Relaxed surfaces of TlRh3O6 (Cmcm)

Miller indices refer to the conventional cell with roughly a = 9.2 Å, b = 5.3 Å, c = 12.8 Å. A slab's termination, or an adsorbate's site, needn't be the most stable one. Unless it was free, the lattice is the bulk crystal's, which may come from another functional.

A (001) slab with O added as an adsorbate (49 O, 24 Rh and 8 Tl atoms), relaxed in RPBE with the first 42 atoms held:
81
Lattice="5.3815 9.3347 0 -10.7748 0 0 0 0 27.9046" pbc="T T F"
Tl -4.527 7.777 6.346
Tl 0.861 7.777 6.346
O -8.97 3.11 8.344
O -3.582 3.11 8.344
O -3.61 6.248 8.328
O 1.777 6.248 8.328
O -6.277 7.778 8.347
O -0.889 7.778 8.347
O -3.611 9.306 8.322
O 1.777 9.306 8.322
O -6.279 1.548 8.401
O -0.892 1.548 8.401
O -6.284 4.674 8.401
O -0.896 4.674 8.401
Rh -5.385 0.006 9.347
Rh 0.003 0.006 9.347
Rh -8.088 1.558 9.296
Rh -2.701 1.558 9.296
Rh -5.369 3.113 9.297
Rh 0.019 3.113 9.297
Rh -2.703 4.66 9.298
Rh 2.685 4.66 9.298
Rh -5.393 6.215 9.35
Rh -0.005 6.215 9.35
Rh -2.701 7.779 9.346
Rh 2.686 7.779 9.346
O -7.184 0.013 10.287
O -1.796 0.013 10.287
O -4.492 1.563 10.304
O 0.896 1.563 10.304
O -7.186 3.103 10.261
O -1.799 3.103 10.261
O -4.483 4.668 10.307
O 0.905 4.668 10.307
O -1.814 6.214 10.289
O 3.574 6.214 10.289
O -4.484 7.772 10.315
O 0.904 7.772 10.315
Tl -6.272 1.572 12.697
Tl -0.884 1.572 12.697
Tl -3.581 6.239 12.708
Tl 1.806 6.239 12.708
O -9.823 1.519 15.145
O -4.442 1.518 15.111
O -7.138 3.078 15.104
O -1.733 3.076 15.062
O -4.428 4.657 15.111
O 0.963 4.654 15.143
O -7.126 6.195 15.087
O -1.736 6.191 15.092
O -4.431 7.742 15.132
O 0.957 7.743 15.129
O -1.732 9.316 15.086
O 3.658 9.321 15.086
Rh 0.025 3.085 16.048
Rh -8.006 1.503 16.077
Rh -2.639 1.528 16.072
Rh -5.333 3.085 16.054
Rh -2.636 4.638 16.074
Rh -8.004 4.664 16.077
Rh -5.332 6.201 16.106
Rh 0.047 6.203 16.107
Rh -2.612 7.743 16.099
Rh 2.776 7.762 16.098
Rh -5.344 9.297 16.103
Rh 0.054 9.297 16.101
O -3.545 3.083 16.999
O -3.528 6.187 16.999
O 1.867 6.21 16.985
O -3.527 9.292 16.985
O 1.854 9.313 16.998
O -6.223 1.534 17.078
O -0.855 1.548 17.075
O -8.929 3.085 17.097
O -6.226 4.631 17.085
O -0.855 4.618 17.081
O -6.218 7.749 17.063
O -0.83 7.751 17.063
O -8.927 3.086 18.55
Tl -6.481 3.092 19.31
Tl -0.605 3.082 19.32

A (001) slab (48 O, 24 Rh and 8 Tl atoms), relaxed in RPBE with the first 42 atoms held:
80
Lattice="5.3815 9.3347 0 -10.7748 0 0 0 0 27.9046" pbc="T T F"
Tl -4.527 7.777 6.346
Tl 0.861 7.777 6.346
O -8.97 3.11 8.344
O -3.582 3.11 8.344
O -3.61 6.248 8.328
O 1.777 6.248 8.328
O -6.277 7.778 8.347
O -0.889 7.778 8.347
O -3.611 9.306 8.322
O 1.777 9.306 8.322
O -6.279 1.548 8.401
O -0.892 1.548 8.401
O -6.284 4.674 8.401
O -0.896 4.674 8.401
Rh -5.385 0.006 9.347
Rh 0.003 0.006 9.347
Rh -8.088 1.558 9.296
Rh -2.701 1.558 9.296
Rh -5.369 3.113 9.297
Rh 0.019 3.113 9.297
Rh -2.703 4.66 9.298
Rh 2.685 4.66 9.298
Rh -5.393 6.215 9.35
Rh -0.005 6.215 9.35
Rh -2.701 7.779 9.346
Rh 2.686 7.779 9.346
O -7.184 0.013 10.287
O -1.796 0.013 10.287
O -4.492 1.563 10.304
O 0.896 1.563 10.304
O -7.186 3.103 10.261
O -1.799 3.103 10.261
O -4.483 4.668 10.307
O 0.905 4.668 10.307
O -1.814 6.214 10.289
O 3.574 6.214 10.289
O -4.484 7.772 10.315
O 0.904 7.772 10.315
Tl -6.272 1.572 12.697
Tl -0.884 1.572 12.697
Tl -3.581 6.239 12.708
Tl 1.806 6.239 12.708
O -7.065 0.044 15.117
O -1.678 0.045 15.117
O -9.767 1.566 15.1
O -4.38 1.566 15.1
O -7.097 3.136 15.088
O -1.71 3.136 15.088
O -4.368 4.724 15.099
O 1.02 4.723 15.099
O -7.078 6.248 15.122
O -1.692 6.247 15.123
O -4.38 7.8 15.135
O 1.007 7.799 15.135
Rh -5.287 3.142 16.004
Rh 0.101 3.142 16.004
Rh -10.661 0.024 16.102
Rh -5.274 0.025 16.102
Rh -7.98 1.586 16.083
Rh -2.593 1.586 16.083
Rh -7.977 4.697 16.085
Rh -2.59 4.697 16.085
Rh -5.279 6.255 16.108
Rh 0.108 6.255 16.108
Rh -2.569 7.811 16.111
Rh 2.818 7.81 16.111
O -8.862 0.034 17.017
O -3.475 0.034 17.016
O -3.475 6.248 17.016
O 1.912 6.248 17.017
O -6.171 1.611 17.062
O -0.784 1.611 17.063
O -8.906 3.141 17.06
O -3.519 3.141 17.064
O -6.174 4.67 17.069
O -0.786 4.67 17.07
O -6.167 7.808 17.051
O -0.779 7.808 17.051
Tl -5.289 3.142 19.087
Tl 0.085 3.138 19.086
